Relaxed structures from a DFT study of these cases:
- bis(ethylbenzene)molybdenum adsorbed on a full inhibitor layer of acetylacetone (enol) (bound by Hacac → C5H7O2* + ½ H2; 3.4 per nm²) on bare TiN(100)
- the reaction [C5H7O2]* + Mo(PhEt)2 → [C5H7O2]Mo(PhEt)* + PhEt (Mo(PhEt)2 = bis(ethylbenzene)molybdenum) at a full inhibitor layer of acetylacetone (enol) (bound by Hacac → C5H7O2* + ½ H2; 3.4 per nm²) on bare TiN(100)
- the reaction Mo(PhEt)2 → Mo(PhEt)* + PhEt* (Mo(PhEt)2 = bis(ethylbenzene)molybdenum) at a full inhibitor layer of acetylacetone (enol) (bound by Hacac → C5H7O2* + ½ H2; 3.4 per nm²) on bare TiN(100)
- bis(ethylbenzene)molybdenum adsorbed on a full inhibitor layer of acetylacetone (enol) (bound by Hacac → C5H7O2* + ½ H2; 3.4 per nm²), less one molecule per cell, on bare TiN(100)
- the reaction Mo(PhEt)2 → C16H19Mo* + H* (by C-H scission, on the surface's metal atoms; Mo(PhEt)2 = bis(ethylbenzene)molybdenum) at a full inhibitor layer of acetylacetone (enol) (bound by Hacac → C5H7O2* + ½ H2; 3.4 per nm²), less one molecule per cell, on bare TiN(100)
- the reaction [C5H7O2]* + Mo(PhEt)2 → [C5H7O2]Mo(PhEt)* + PhEt (Mo(PhEt)2 = bis(ethylbenzene)molybdenum) at a full inhibitor layer of acetylacetone (enol) (bound by Hacac → C5H7O2* + ½ H2; 3.4 per nm²), less one molecule per cell, on bare TiN(100)
- the reaction Mo(PhEt)2 → Mo(PhEt)* + PhEt* (Mo(PhEt)2 = bis(ethylbenzene)molybdenum) at a full inhibitor layer of acetylacetone (enol) (bound by Hacac → C5H7O2* + ½ H2; 3.4 per nm²), less one molecule per cell, on bare TiN(100)

They can include metastable forms and reference structures, such as a clean host or a free molecule. Learned potentials proposed many of the starting structures, and made any amorphous part.

A slab (C30H42N80O12Ti80), relaxed in r2SCAN+rVV10 with the first 80 atoms held:
244
Lattice="13.3585 0 0 0 13.3585 0 0 0 25" pbc="T T F"
N 0 0 6
N 6.679 0 6
Ti 4.676 0.668 6
Ti 11.355 0.668 6
N 2.672 1.336 6
N 9.351 1.336 6
Ti 0.668 2.004 6
Ti 7.347 2.004 6
N 5.343 2.672 6
N 12.023 2.672 6
Ti 3.34 3.34 6
Ti 10.019 3.34 6
N 1.336 4.008 6
N 8.015 4.008 6
Ti 6.011 4.676 6
Ti 12.691 4.676 6
N 4.008 5.343 6
N 10.687 5.343 6
Ti 2.004 6.011 6
Ti 8.683 6.011 6
N 0 6.679 6
N 6.679 6.679 6
Ti 4.676 7.347 6
Ti 11.355 7.347 6
N 2.672 8.015 6
N 9.351 8.015 6
Ti 0.668 8.683 6
Ti 7.347 8.683 6
N 5.343 9.351 6
N 12.023 9.351 6
Ti 3.34 10.019 6
Ti 10.019 10.019 6
N 1.336 10.687 6
N 8.015 10.687 6
Ti 6.011 11.355 6
Ti 12.691 11.355 6
N 4.008 12.023 6
N 10.687 12.023 6
Ti 2.004 12.691 6
Ti 8.683 12.691 6
Ti 0 0 8.112
Ti 6.679 0 8.112
N 4.676 0.668 8.112
N 11.355 0.668 8.112
Ti 2.672 1.336 8.112
Ti 9.351 1.336 8.112
N 0.668 2.004 8.112
N 7.347 2.004 8.112
Ti 5.343 2.672 8.112
Ti 12.023 2.672 8.112
N 3.34 3.34 8.112
N 10.019 3.34 8.112
Ti 1.336 4.008 8.112
Ti 8.015 4.008 8.112
N 6.011 4.676 8.112
N 12.691 4.676 8.112
Ti 4.008 5.343 8.112
Ti 10.687 5.343 8.112
N 2.004 6.011 8.112
N 8.683 6.011 8.112
Ti 0 6.679 8.112
Ti 6.679 6.679 8.112
N 4.676 7.347 8.112
N 11.355 7.347 8.112
Ti 2.672 8.015 8.112
Ti 9.351 8.015 8.112
N 0.668 8.683 8.112
N 7.347 8.683 8.112
Ti 5.343 9.351 8.112
Ti 12.023 9.351 8.112
N 3.34 10.019 8.112
N 10.019 10.019 8.112
Ti 1.336 10.687 8.112
Ti 8.015 10.687 8.112
N 6.011 11.355 8.112
N 12.691 11.355 8.112
Ti 4.008 12.023 8.112
Ti 10.687 12.023 8.112
N 2.004 12.691 8.112
N 8.683 12.691 8.112
N 0 0.003 10.239
N 6.679 0.003 10.24
Ti 4.641 0.658 10.216
Ti 11.321 0.658 10.216
Ti 0.7 2.009 10.232
Ti 7.379 2.009 10.232
N 5.344 2.672 10.236
N 12.023 2.672 10.237
Ti 3.308 3.339 10.229
Ti 9.987 3.339 10.23
Ti 6.047 4.686 10.221
Ti 12.726 4.686 10.221
N 4.009 5.342 10.242
N 10.688 5.342 10.242
Ti 1.981 6.02 10.229
Ti 8.661 6.019 10.23
Ti 4.67 7.353 10.232
Ti 11.348 7.353 10.233
Ti 0.694 8.665 10.224
Ti 7.374 8.665 10.224
N 5.343 9.351 10.241
N 12.022 9.351 10.24
Ti 3.312 10.034 10.223
Ti 9.991 10.034 10.223
Ti 6.014 11.35 10.23
Ti 12.694 11.35 10.231
Ti 2.027 12.681 10.224
Ti 8.706 12.681 10.224
N 2.672 1.333 10.259
N 9.352 1.333 10.26
N 1.336 4.011 10.269
N 8.015 4.011 10.269
N 6.672 6.684 10.26
N 13.351 6.684 10.26
N 2.677 8.015 10.264
N 9.357 8.015 10.264
N 1.329 10.686 10.26
N 8.008 10.687 10.259
N 4.015 12.017 10.258
N 10.695 12.017 10.258
Ti 5.348 2.671 12.206
Ti 12.028 2.669 12.208
Ti 4.007 5.353 12.218
Ti 10.687 5.353 12.218
Ti 5.342 9.352 12.22
Ti 12.022 9.352 12.219
Ti 0.003 13.352 12.217
Ti 6.682 13.352 12.219
N 4.703 0.672 12.306
N 11.382 0.672 12.308
N 3.355 3.346 12.343
N 10.035 3.346 12.343
N 5.987 4.669 12.325
N 12.666 4.669 12.325
N 2.018 6.008 12.309
N 8.698 6.008 12.31
N 4.672 7.349 12.327
N 11.351 7.349 12.328
N 0.653 8.692 12.296
N 7.334 8.691 12.297
N 3.352 10.017 12.292
N 10.031 10.016 12.292
N 6.015 11.357 12.323
N 12.694 11.357 12.325
N 1.989 12.695 12.304
N 8.669 12.695 12.301
Ti 2.666 1.341 12.392
Ti 9.345 1.34 12.392
N 0.651 1.992 12.363
N 7.331 1.991 12.363
Ti 1.334 4.013 12.428
Ti 8.013 4.011 12.428
Ti 0.004 6.677 12.405
Ti 6.684 6.676 12.407
Ti 2.671 8.023 12.431
Ti 9.351 8.023 12.432
Ti 1.329 10.685 12.419
Ti 8.008 10.685 12.418
Ti 4.003 12.029 12.399
Ti 10.682 12.029 12.398
O 2.937 1.161 14.373
O 9.615 1.156 14.376
O 1.198 4.095 14.419
O 7.88 4.091 14.42
O 6.638 6.7 14.369
O 13.319 6.702 14.369
O 2.658 8.065 14.385
O 9.336 8.07 14.386
O 1.384 10.662 14.362
O 8.056 10.668 14.361
O 4.111 11.926 14.396
O 10.782 11.925 14.394
H 5.07 3.149 14.88
H 11.75 3.133 14.879
C 3.881 1.394 15.194
C 10.555 1.385 15.202
H 3.373 3.477 15.217
H 10.058 3.47 15.227
C 4.208 2.831 15.484
C 10.891 2.82 15.489
C 4.579 12.376 15.486
C 11.249 12.366 15.488
C 0.643 4.072 15.564
C 7.325 4.068 15.565
C 6.405 6.406 15.578
C 13.083 6.41 15.577
C 2.547 8.251 15.636
C 9.222 8.256 15.637
C 1.692 10.617 15.593
C 8.366 10.623 15.591
H 0.631 1.942 15.707
H 7.316 1.937 15.706
C 4.611 0.381 15.83
C 11.279 0.368 15.842
H 5.17 8.114 15.932
H 11.855 8.122 15.923
H 12.478 10.681 15.95
H 3.553 6.404 16.05
H 10.226 6.408 16.049
H 5.77 10.669 15.969
H 0.656 12.445 15.986
H 7.335 12.453 15.986
C 6.628 5.139 16.141
C 13.304 5.142 16.14
C 2.17 9.465 16.234
C 8.842 9.47 16.233
H 2.383 12.536 16.207
H 9.06 12.538 16.222
C 0.807 2.802 16.357
C 7.487 2.797 16.357
C 5.942 7.539 16.447
C 12.619 7.543 16.444
C 11.747 11.324 16.445
C 1.516 11.892 16.368
C 8.19 11.896 16.37
H 4.508 2.984 16.521
H 11.2 2.973 16.524
C 2.821 7.063 16.517
C 9.497 7.069 16.519
C 5.063 11.343 16.459
H 1.904 6.482 16.642
H 8.58 6.489 16.646
H 0.105 8.218 16.608
H 6.784 8.219 16.603
H 11.879 0.646 16.7
H 5.212 0.662 16.687
H 1.837 2.717 16.711
H 8.515 2.712 16.718
H 4.204 10.731 16.745
H 10.902 10.682 16.703
H 0.144 2.766 17.22
H 6.817 2.76 17.216
H 6.298 5.003 17.164
H 12.974 5.006 17.163
H 2.243 9.509 17.314
H 8.914 9.515 17.313
H 5.513 11.777 17.349
H 5.575 7.202 17.415
H 12.244 7.206 17.409
H 1.408 11.718 17.439
H 8.074 11.715 17.44
H 12.175 11.75 17.35
H 3.164 7.364 17.507
H 9.845 7.367 17.508

A slab (C38H52MoN80O12Ti80), relaxed in r2SCAN+rVV10 with the first 80 atoms held:
263
Lattice="13.3585 0 0 0 13.3585 0 0 0 32.5" pbc="T T F"
N 0 0 6
N 6.679 0 6
Ti 4.676 0.668 6
Ti 11.355 0.668 6
N 2.672 1.336 6
N 9.351 1.336 6
Ti 0.668 2.004 6
Ti 7.347 2.004 6
N 5.343 2.672 6
N 12.023 2.672 6
Ti 3.34 3.34 6
Ti 10.019 3.34 6
N 1.336 4.008 6
N 8.015 4.008 6
Ti 6.011 4.676 6
Ti 12.691 4.676 6
N 4.008 5.343 6
N 10.687 5.343 6
Ti 2.004 6.011 6
Ti 8.683 6.011 6
N 0 6.679 6
N 6.679 6.679 6
Ti 4.676 7.347 6
Ti 11.355 7.347 6
N 2.672 8.015 6
N 9.351 8.015 6
Ti 0.668 8.683 6
Ti 7.347 8.683 6
N 5.343 9.351 6
N 12.023 9.351 6
Ti 3.34 10.019 6
Ti 10.019 10.019 6
N 1.336 10.687 6
N 8.015 10.687 6
Ti 6.011 11.355 6
Ti 12.691 11.355 6
N 4.008 12.023 6
N 10.687 12.023 6
Ti 2.004 12.691 6
Ti 8.683 12.691 6
Ti 0 0 8.112
Ti 6.679 0 8.112
N 4.676 0.668 8.112
N 11.355 0.668 8.112
Ti 2.672 1.336 8.112
Ti 9.351 1.336 8.112
N 0.668 2.004 8.112
N 7.347 2.004 8.112
Ti 5.343 2.672 8.112
Ti 12.023 2.672 8.112
N 3.34 3.34 8.112
N 10.019 3.34 8.112
Ti 1.336 4.008 8.112
Ti 8.015 4.008 8.112
N 6.011 4.676 8.112
N 12.691 4.676 8.112
Ti 4.008 5.343 8.112
Ti 10.687 5.343 8.112
N 2.004 6.011 8.112
N 8.683 6.011 8.112
Ti 0 6.679 8.112
Ti 6.679 6.679 8.112
N 4.676 7.347 8.112
N 11.355 7.347 8.112
Ti 2.672 8.015 8.112
Ti 9.351 8.015 8.112
N 0.668 8.683 8.112
N 7.347 8.683 8.112
Ti 5.343 9.351 8.112
Ti 12.023 9.351 8.112
N 3.34 10.019 8.112
N 10.019 10.019 8.112
Ti 1.336 10.687 8.112
Ti 8.015 10.687 8.112
N 6.011 11.355 8.112
N 12.691 11.355 8.112
Ti 4.008 12.023 8.112
Ti 10.687 12.023 8.112
N 2.004 12.691 8.112
N 8.683 12.691 8.112
N 0 0.002 10.243
N 6.676 0.003 10.245
Ti 4.641 0.656 10.224
Ti 11.323 0.658 10.218
Ti 0.7 2.003 10.235
Ti 7.369 2.008 10.235
N 5.342 2.669 10.231
N 12.022 2.672 10.237
Ti 3.311 3.329 10.231
Ti 9.983 3.339 10.231
Ti 6.048 4.68 10.219
Ti 12.723 4.685 10.218
N 4.01 5.341 10.231
N 10.687 5.341 10.243
Ti 1.979 6.02 10.212
Ti 8.659 6.017 10.225
Ti 4.674 7.355 10.22
Ti 11.35 7.352 10.233
Ti 0.692 8.666 10.219
Ti 7.376 8.672 10.223
N 5.344 9.353 10.24
N 12.022 9.351 10.242
Ti 3.314 10.04 10.222
Ti 9.992 10.036 10.227
Ti 6.016 11.353 10.235
Ti 12.696 11.351 10.236
Ti 2.025 12.685 10.231
Ti 8.7 12.679 10.23
N 2.671 1.331 10.282
N 9.349 1.333 10.257
N 1.336 4.008 10.254
N 8.013 4.009 10.27
N 6.674 6.685 10.256
N 13.35 6.684 10.26
N 2.679 8.017 10.251
N 9.358 8.015 10.26
N 1.329 10.687 10.261
N 8.008 10.688 10.27
N 4.013 12.019 10.265
N 10.694 12.018 10.26
Ti 5.338 2.671 12.215
Ti 12.026 2.672 12.204
Ti 10.687 5.348 12.219
Ti 4.008 5.354 12.201
Ti 5.343 9.356 12.218
Ti 12.02 9.352 12.222
Ti 0.002 13.35 12.222
Ti 6.677 13.349 12.228
N 4.689 0.673 12.325
N 11.379 0.679 12.313
N 3.35 3.345 12.337
N 10.031 3.347 12.348
N 5.984 4.678 12.31
N 12.666 4.67 12.328
N 2.023 6.012 12.268
N 8.692 6.003 12.301
N 4.677 7.348 12.302
N 11.358 7.344 12.324
N 0.658 8.684 12.285
N 7.336 8.694 12.298
N 3.358 10.009 12.289
N 10.035 10.013 12.304
N 6.014 11.356 12.345
N 12.696 11.356 12.338
N 1.986 12.694 12.33
N 8.665 12.693 12.308
Ti 2.677 1.338 12.429
Ti 9.333 1.35 12.381
N 0.659 1.997 12.374
N 7.327 1.993 12.356
Ti 1.351 4.01 12.387
Ti 7.998 4.019 12.436
Ti 0.004 6.677 12.41
Ti 6.673 6.681 12.405
Ti 2.677 8.008 12.403
Ti 9.349 8.01 12.414
Ti 1.333 10.668 12.415
Ti 8.022 10.674 12.443
Ti 3.992 12.032 12.438
Ti 10.677 12.037 12.394
O 1.272 4.273 14.342
O 6.617 6.732 14.349
O 2.716 7.935 14.331
O 9.527 1.195 14.369
H 5.327 3.182 14.36
O 7.823 4.116 14.435
O 13.35 6.79 14.398
O 9.371 7.976 14.358
O 1.468 10.529 14.361
O 8.154 10.616 14.414
O 4.003 12.018 14.372
O 10.762 12.024 14.388
O 2.974 1.207 14.626
H 13.203 2.113 14.942
H 11.456 3.324 14.937
H 3.727 3.625 15.001
C 4.583 2.965 15.147
C 4.136 1.543 15.184
C 10.428 1.47 15.223
H 9.761 3.495 15.285
C 0.525 4.07 15.355
C 4.695 12.476 15.374
C 11.276 12.496 15.446
C 10.641 2.921 15.547
C 1.941 10.492 15.538
C 5.018 0.479 15.568
C 7.422 4.198 15.64
C 13.173 6.443 15.603
C 6.517 6.54 15.597
C 2.727 8.117 15.587
C 9.436 8.19 15.606
C 8.622 10.572 15.596
H 6.117 10.918 15.589
H 12.762 11.009 15.726
H 1.477 12.567 15.708
C 11.209 0.482 15.839
H 1.322 2.164 15.837
C 0.35 2.65 15.751
H 8.227 12.665 15.824
H 7.867 2.121 15.907
H 5.295 8.263 15.921
H 3.879 6.364 16.009
H 10.549 6.402 15.985
H 5.107 3.238 16.054
C 13.282 5.117 16.065
H 12.118 8.229 16.137
H 5.894 0.73 16.157
C 6.817 5.321 16.221
C 2.459 9.356 16.178
C 9.175 9.431 16.2
C 5.338 11.395 16.191
C 11.978 11.495 16.311
C 1.825 11.754 16.35
H 2.172 6.222 16.38
C 3.025 6.906 16.424
C 6.107 7.728 16.418
H 4.599 10.623 16.409
C 8.501 11.812 16.444
C 7.664 2.994 16.525
H 8.888 6.369 16.546
C 9.774 7.004 16.463
H 6.951 8.421 16.479
H 10.931 3.081 16.585
C 12.855 7.549 16.568
H 11.265 10.708 16.574
H 11.809 0.772 16.691
H 13.139 2.532 16.669
H 0.407 8.134 16.725
H 2.839 11.921 16.81
Mo 3.161 0.553 16.937
H 12.869 4.893 17.042
H 9.437 12.032 16.957
H 5.754 11.774 17.122
H 6.813 2.796 17.176
H 8.525 3.165 17.176
H 2.641 9.445 17.244
H 1.137 11.621 17.181
H 7.751 11.665 17.221
H 12.391 11.937 17.216
H 6.626 5.266 17.286
H 9.372 9.508 17.264
H 5.804 7.453 17.429
H 3.815 4.296 17.459
H 3.221 7.157 17.467
H 12.507 7.174 17.529
H 10.088 7.293 17.465
H 1.684 3.116 17.84
C 2.241 2.234 18.133
H 5.321 3.644 18.086
C 4.251 3.721 18.279
H 0.48 0.958 18.389
C 3.63 2.358 18.356
C 1.558 1.024 18.465
C 4.389 1.193 18.643
H 5.471 1.25 18.702
C 2.313 13.316 19.001
C 3.726 13.326 18.996
H 1.809 12.374 19.2
H 4.293 12.475 19.351
H 4.503 5.464 19.549
C 4.038 4.476 19.594
H 2.974 4.61 19.795
H 4.472 3.931 20.434

A slab (C41H55MoN80O10Ti80), relaxed in r2SCAN+rVV10 with the first 80 atoms held:
267
Lattice="13.3585 0 0 0 13.3585 0 0 0 30" pbc="T T F"
N 0 0 6
N 6.679 0 6
Ti 4.676 0.668 6
Ti 11.355 0.668 6
N 2.672 1.336 6
N 9.351 1.336 6
Ti 0.668 2.004 6
Ti 7.347 2.004 6
N 5.343 2.672 6
N 12.023 2.672 6
Ti 3.34 3.34 6
Ti 10.019 3.34 6
N 1.336 4.008 6
N 8.015 4.008 6
Ti 6.011 4.676 6
Ti 12.691 4.676 6
N 4.008 5.343 6
N 10.687 5.343 6
Ti 2.004 6.011 6
Ti 8.683 6.011 6
N 0 6.679 6
N 6.679 6.679 6
Ti 4.676 7.347 6
Ti 11.355 7.347 6
N 2.672 8.015 6
N 9.351 8.015 6
Ti 0.668 8.683 6
Ti 7.347 8.683 6
N 5.343 9.351 6
N 12.023 9.351 6
Ti 3.34 10.019 6
Ti 10.019 10.019 6
N 1.336 10.687 6
N 8.015 10.687 6
Ti 6.011 11.355 6
Ti 12.691 11.355 6
N 4.008 12.023 6
N 10.687 12.023 6
Ti 2.004 12.691 6
Ti 8.683 12.691 6
Ti 0 0 8.112
Ti 6.679 0 8.112
N 4.676 0.668 8.112
N 11.355 0.668 8.112
Ti 2.672 1.336 8.112
Ti 9.351 1.336 8.112
N 0.668 2.004 8.112
N 7.347 2.004 8.112
Ti 5.343 2.672 8.112
Ti 12.023 2.672 8.112
N 3.34 3.34 8.112
N 10.019 3.34 8.112
Ti 1.336 4.008 8.112
Ti 8.015 4.008 8.112
N 6.011 4.676 8.112
N 12.691 4.676 8.112
Ti 4.008 5.343 8.112
Ti 10.687 5.343 8.112
N 2.004 6.011 8.112
N 8.683 6.011 8.112
Ti 0 6.679 8.112
Ti 6.679 6.679 8.112
N 4.676 7.347 8.112
N 11.355 7.347 8.112
Ti 2.672 8.015 8.112
Ti 9.351 8.015 8.112
N 0.668 8.683 8.112
N 7.347 8.683 8.112
Ti 5.343 9.351 8.112
Ti 12.023 9.351 8.112
N 3.34 10.019 8.112
N 10.019 10.019 8.112
Ti 1.336 10.687 8.112
Ti 8.015 10.687 8.112
N 6.011 11.355 8.112
N 12.691 11.355 8.112
Ti 4.008 12.023 8.112
Ti 10.687 12.023 8.112
N 2.004 12.691 8.112
N 8.683 12.691 8.112
N 0.001 0.002 10.247
N 6.678 0.005 10.239
Ti 4.644 0.663 10.214
Ti 11.325 0.65 10.223
Ti 0.697 2.008 10.237
Ti 7.376 2.013 10.23
N 5.344 2.675 10.236
N 12.024 2.669 10.238
Ti 3.308 3.339 10.229
Ti 9.99 3.333 10.233
Ti 6.047 4.691 10.225
Ti 12.726 4.681 10.223
N 4.007 5.342 10.242
N 10.688 5.339 10.242
Ti 1.976 6.02 10.229
Ti 8.654 5.996 10.22
Ti 11.376 7.342 10.223
Ti 4.67 7.351 10.23
N 9.356 8.013 10.237
Ti 0.685 8.673 10.229
Ti 7.34 8.655 10.209
N 5.336 9.352 10.237
N 12.026 9.351 10.24
Ti 3.313 10.026 10.227
Ti 10.024 10.045 10.207
N 8.007 10.688 10.235
Ti 5.989 11.361 10.221
Ti 12.695 11.351 10.237
Ti 2.024 12.68 10.23
Ti 8.71 12.704 10.216
N 2.671 1.334 10.265
N 9.354 1.337 10.262
N 1.336 4.009 10.27
N 8.016 4.006 10.268
N 6.672 6.681 10.259
N 13.356 6.683 10.262
N 2.674 8.014 10.264
N 1.329 10.687 10.269
N 4.007 12.018 10.256
N 10.695 12.02 10.256
Ti 5.355 2.675 12.207
Ti 12.029 2.669 12.214
Ti 10.687 5.35 12.218
Ti 4.011 5.354 12.218
Ti 9.345 8.019 12.211
Ti 5.345 9.35 12.22
Ti 12.013 9.357 12.226
Ti 8.016 10.685 12.209
Ti 0.002 13.345 12.231
Ti 6.682 13.355 12.219
N 4.703 0.673 12.294
N 11.379 0.668 12.314
N 3.359 3.349 12.335
N 10.039 3.347 12.34
N 5.989 4.674 12.332
N 12.668 4.668 12.327
N 2.018 6.006 12.305
N 8.704 6.022 12.325
N 4.678 7.35 12.328
N 0.651 8.691 12.305
N 7.352 8.707 12.34
N 3.351 10.015 12.301
N 10.004 10 12.333
N 6.03 11.351 12.348
N 12.687 11.357 12.348
N 1.99 12.697 12.318
N 8.658 12.678 12.327
Ti 2.672 1.348 12.391
Ti 9.345 1.339 12.394
N 0.656 1.99 12.37
N 7.333 1.989 12.359
Ti 1.338 4.017 12.434
Ti 8.011 4.015 12.432
Ti 0 6.68 12.414
Ti 6.683 6.68 12.415
N 11.328 7.357 12.353
Ti 2.665 8.016 12.423
Ti 1.328 10.674 12.433
Ti 3.99 12.026 12.379
Ti 10.662 12.024 12.397
O 9.638 1.189 14.389
O 3.026 1.252 14.411
O 1.257 4.084 14.424
O 7.906 4.056 14.419
O 6.754 6.718 14.381
O 13.34 6.67 14.368
O 2.686 8.026 14.369
O 1.42 10.625 14.405
O 10.626 11.884 14.415
O 4.061 12.006 14.375
H 11.987 3.012 14.77
H 5.32 3.202 14.819
C 10.647 1.369 15.144
C 4.055 1.476 15.114
H 10.32 3.494 15.117
H 3.613 3.58 15.131
H 6.442 11.099 15.183
C 4.834 12.473 15.269
C 11.101 2.785 15.384
C 4.429 2.912 15.399
C 11.184 12.323 15.467
C 4.891 0.465 15.63
C 0.821 4.114 15.618
C 13.169 6.414 15.596
C 6.936 6.597 15.63
C 2.814 8.28 15.606
C 1.895 10.62 15.582
C 7.662 4.197 15.657
C 11.341 0.326 15.768
H 0.853 1.992 15.835
H 1.344 12.68 15.767
H 7.719 2.078 15.928
H 4.183 6.675 15.949
H 11.629 7.852 15.91
H 12.534 10.742 15.902
C 5.73 11.472 15.93
H 5.87 8.391 16.107
C 0.166 5.205 16.209
H 7.619 8.513 16.243
C 2.5 9.509 16.196
H 5.116 10.617 16.229
H 5.656 0.759 16.341
C 7.279 5.401 16.269
C 1.05 2.875 16.445
H 11.432 2.938 16.413
H 4.718 3.049 16.444
C 3.331 7.145 16.448
C 12.542 7.512 16.408
C 6.763 7.856 16.437
H 13.227 8.365 16.439
C 11.717 11.274 16.398
C 1.745 11.883 16.392
C 7.851 2.979 16.527
H 2.549 6.384 16.53
H 12.004 0.583 16.586
H 10.924 10.548 16.587
H 2.098 2.814 16.749
H 8.371 13.033 16.685
H 6.265 11.871 16.788
H 2.713 12.204 16.785
H 8.872 2.961 16.919
H 2.738 9.619 17.248
H 1.086 11.718 17.247
H 0.432 2.863 17.343
H 13.266 5.1 17.255
H 8.043 10.618 17.262
H 12.058 11.684 17.348
H 7.173 2.978 17.381
H 7.25 5.402 17.353
H 12.309 7.204 17.426
H 3.62 7.465 17.45
H 6.707 7.665 17.508
C 8.705 12.649 17.644
H 9.852 8.557 17.742
C 8.534 11.281 17.967
H 9.47 1.201 18.329
H 4.814 12.705 18.287
H 4.987 10.195 18.51
C 9.344 0.152 18.567
C 9.903 8.451 18.828
H 5.723 1.54 19.035
H 9.788 7.391 19.063
H 10.899 8.768 19.143
H 7.836 8.966 19.162
C 8.98 10.757 19.206
C 5.346 12.771 19.231
C 8.821 9.293 19.505
C 4.907 10.296 19.597
H 2.847 10.984 19.561
Mo 7.584 12.515 19.64
C 5.858 0.663 19.657
H 3.01 9.23 19.715
C 9.805 13.002 19.804
H 5.48 9.474 20.035
C 3.439 10.187 20.018
C 5.514 11.603 20.022
C 9.622 11.633 20.121
H 10.276 0.306 20.521
H 8.847 9.141 20.588
C 6.55 0.761 20.887
H 3.338 10.278 21.101
H 9.955 11.251 21.08
H 6.958 1.712 21.209
C 6.2 11.718 21.259
C 6.721 12.965 21.689
H 6.343 10.834 21.872
H 7.263 13.03 22.626
